Relaxed structures: P63/mmc TaS2(0001) on F-43m VFeSb(110)

10 cells of TaS2(0001) on 4 of VFeSb(110), with [1-100] along [001]; the film is strained by −0.3% and −2.3% in the plane and +1.2% along its normal. The learned potential PET-MAD placed the film on the substrate, for up to three pairs of terminations. DFT then relaxed up to 6 Å on each side of the interface, with the rest of the substrate held and the rest of the film rigid, and the same atoms of each slab alone.

The interface (44 Fe, 40 S, 44 Sb, 20 Ta and 44 V atoms), relaxed in r2SCAN+rVV10:
192
Lattice="0 5.7383 0 -16.2303 0 0 0 0 46.08" pbc="T T F"
Sb -12.174 2.68 7.038
Sb -8.116 2.68 7.038
Sb -4.058 2.68 7.038
Sb -0.001 2.68 7.038
Fe -14.201 4.205 7.464
Fe -10.144 4.205 7.464
Fe -6.086 4.205 7.464
Fe -2.029 4.205 7.464
V -12.175 5.588 7.462
V -8.117 5.588 7.462
V -4.059 5.588 7.462
V -0.002 5.588 7.462
Fe -12.174 1.352 9.242
Fe -8.117 1.352 9.242
Fe -4.059 1.352 9.242
Fe -0.002 1.352 9.242
V -14.201 2.849 9.162
V -10.144 2.849 9.162
V -6.086 2.849 9.162
V -2.029 2.849 9.162
Sb -14.203 5.712 9.374
Sb -10.146 5.712 9.374
Sb -6.088 5.712 9.374
Sb -2.03 5.712 9.374
Sb -12.175 2.826 11.262
Sb -8.117 2.826 11.262
Sb -4.059 2.826 11.262
Sb -0.002 2.826 11.262
Fe -14.204 4.268 11.376
Fe -10.146 4.268 11.376
Fe -6.089 4.268 11.376
Fe -2.031 4.268 11.376
V -12.172 5.696 11.359
V -8.114 5.696 11.359
V -4.057 5.696 11.359
V 0.001 5.696 11.359
Sb -14.201 0 13.339
Sb -10.144 0 13.339
Sb -6.086 0 13.339
Sb -2.029 0 13.339
Fe -12.173 1.435 13.339
Fe -8.115 1.435 13.339
Fe -4.058 1.435 13.339
Fe 0 1.435 13.339
V -14.201 2.869 13.339
V -10.144 2.869 13.339
V -6.086 2.869 13.339
V -2.029 2.869 13.339
V -12.173 0 15.368
V -8.115 0 15.368
V -4.058 0 15.368
V 0 0 15.368
Sb -12.173 2.869 15.368
Sb -8.115 2.869 15.368
Sb -4.058 2.869 15.368
Sb 0 2.869 15.368
Fe -14.201 4.304 15.368
Fe -10.144 4.304 15.368
Fe -6.086 4.304 15.368
Fe -2.029 4.304 15.368
Sb -14.201 0 17.396
Sb -10.144 0 17.396
Sb -6.086 0 17.396
Sb -2.029 0 17.396
Fe -12.173 1.435 17.396
Fe -8.115 1.435 17.396
Fe -4.058 1.435 17.396
Fe 0 1.435 17.396
V -14.201 2.869 17.396
V -10.144 2.869 17.396
V -6.086 2.869 17.396
V -2.029 2.869 17.396
V -12.173 0 19.425
V -8.115 0 19.425
V -4.058 0 19.425
V 0 0 19.425
Sb -12.173 2.869 19.425
Sb -8.115 2.869 19.425
Sb -4.058 2.869 19.425
Sb 0 2.869 19.425
Fe -14.201 4.304 19.425
Fe -10.144 4.304 19.425
Fe -6.086 4.304 19.425
Fe -2.029 4.304 19.425
Sb -14.201 0 21.454
Sb -10.144 0 21.454
Sb -6.086 0 21.454
Sb -2.029 0 21.454
Fe -12.173 1.435 21.454
Fe -8.115 1.435 21.454
Fe -4.058 1.435 21.454
Fe 0 1.435 21.454
V -14.201 2.869 21.454
V -10.144 2.869 21.454
V -6.086 2.869 21.454
V -2.029 2.869 21.454
Sb -8.118 2.892 23.417
Sb -4.031 2.897 23.434
V -12.209 0.017 23.529
V -8.121 0.005 23.472
V -4.043 0.015 23.5
Sb -16.208 2.883 23.477
Sb -12.208 2.89 23.453
Fe -10.152 4.283 23.486
Fe -6.08 4.285 23.482
Fe -2.007 4.321 23.534
V -16.217 0.014 23.56
Fe -14.211 4.364 23.56
Fe -8.112 1.43 25.396
Fe -4.09 1.452 25.428
V -10.143 2.842 25.4
V -6.09 2.844 25.387
Sb -10.128 0 25.512
Sb -6.099 0.006 25.499
Fe -12.138 1.445 25.458
V -2.017 2.871 25.498
Sb -2.059 0.022 25.597
Fe -0.06 1.532 25.552
V -14.175 2.932 25.563
Sb -14.217 0.058 25.686
Sb -8.107 2.889 27.256
Sb -4.126 2.908 27.304
Sb -12.053 2.858 27.367
Sb -16.219 3.073 27.425
Fe -10.072 4.37 27.539
Fe -6.13 4.373 27.52
Fe -13.999 4.273 27.631
Fe -2.156 4.461 27.715
V -11.886 5.556 28.026
V -8.087 5.56 27.98
V -4.361 5.588 28.07
V -0.623 5.688 28.32
S -8.045 1.667 29.622
S -11.391 1.644 29.732
S -4.703 1.665 29.684
S -9.781 4.529 29.679
S -6.328 4.539 29.66
S -2.931 4.521 29.811
S -1.44 1.666 29.869
S -13.15 4.548 29.852
S -14.573 1.659 29.982
S -16.078 4.569 30.153
Ta -9.673 2.589 31.236
Ta -6.391 2.595 31.213
Ta -8.041 5.492 31.166
Ta -11.337 5.491 31.31
Ta -4.725 5.505 31.254
Ta -3.149 2.589 31.379
Ta -12.891 2.605 31.461
Ta -1.523 5.565 31.545
Ta -16.163 2.606 31.599
Ta -14.512 5.606 31.656
S -6.426 4.522 32.745
S -8.018 1.631 32.769
S -9.613 4.513 32.773
S -11.187 1.634 32.899
S -4.849 1.639 32.854
S -3.242 4.515 32.931
S -12.811 4.522 33.007
S -1.628 1.706 33.095
S -16.162 4.548 33.149
S -14.467 1.75 33.152
S -16.146 0.669 35.957
S -12.9 0.669 35.957
S -9.654 0.669 35.957
S -6.408 0.669 35.957
S -3.162 0.669 35.957
S -14.523 3.538 35.957
S -11.277 3.538 35.957
S -8.031 3.538 35.957
S -4.785 3.538 35.957
S -1.539 3.538 35.957
Ta -16.148 2.578 37.516
Ta -12.902 2.578 37.516
Ta -9.656 2.578 37.516
Ta -6.41 2.578 37.516
Ta -3.164 2.578 37.516
Ta -14.525 5.447 37.516
Ta -11.279 5.447 37.516
Ta -8.033 5.447 37.516
Ta -4.787 5.447 37.516
Ta -1.541 5.447 37.516
S -16.15 0.674 39.088
S -12.904 0.674 39.088
S -9.658 0.674 39.088
S -6.412 0.674 39.088
S -3.166 0.674 39.088
S -14.527 3.543 39.088
S -11.281 3.543 39.088
S -8.035 3.543 39.088
S -4.789 3.543 39.088
S -1.543 3.543 39.088

The strained slab of P63/mmc TaS2(0001) alone (40 S and 20 Ta atoms), relaxed in r2SCAN+rVV10:
60
Lattice="0 5.7383 0 -16.2303 0 0 0 0 22.4" pbc="T T F"
S -14.516 1.432 6.58
S -11.27 1.431 6.58
S -8.024 1.431 6.581
S -4.778 1.431 6.581
S -1.532 1.432 6.58
S -16.139 4.301 6.58
S -12.893 4.3 6.58
S -9.648 4.3 6.581
S -6.4 4.3 6.581
S -3.154 4.3 6.58
Ta -16.137 2.397 8.152
Ta -12.892 2.396 8.153
Ta -9.645 2.396 8.153
Ta -6.4 2.396 8.153
Ta -3.153 2.395 8.153
Ta -14.514 5.266 8.152
Ta -11.269 5.266 8.153
Ta -8.023 5.265 8.153
Ta -4.775 5.266 8.153
Ta -1.531 5.267 8.152
S -14.513 1.435 9.712
S -11.267 1.435 9.712
S -8.021 1.435 9.713
S -4.774 1.435 9.713
S -1.528 1.435 9.713
S -16.136 4.305 9.712
S -12.89 4.305 9.712
S -9.644 4.305 9.712
S -6.397 4.305 9.713
S -3.151 4.304 9.713
S -16.135 0.497 12.69
S -12.889 0.497 12.69
S -9.643 0.497 12.69
S -6.397 0.497 12.69
S -3.151 0.497 12.69
S -14.512 3.367 12.69
S -11.266 3.367 12.69
S -8.02 3.367 12.69
S -4.774 3.367 12.69
S -1.528 3.367 12.69
Ta -16.137 2.406 14.249
Ta -12.891 2.406 14.249
Ta -9.645 2.406 14.249
Ta -6.399 2.406 14.249
Ta -3.153 2.406 14.249
Ta -14.514 5.275 14.249
Ta -11.268 5.275 14.249
Ta -8.022 5.275 14.249
Ta -4.776 5.275 14.249
Ta -1.53 5.275 14.249
S -16.139 0.502 15.82
S -12.893 0.502 15.82
S -9.647 0.502 15.82
S -6.401 0.502 15.82
S -3.155 0.502 15.82
S -14.516 3.371 15.82
S -11.27 3.371 15.82
S -8.024 3.371 15.82
S -4.778 3.371 15.82
S -1.532 3.371 15.82
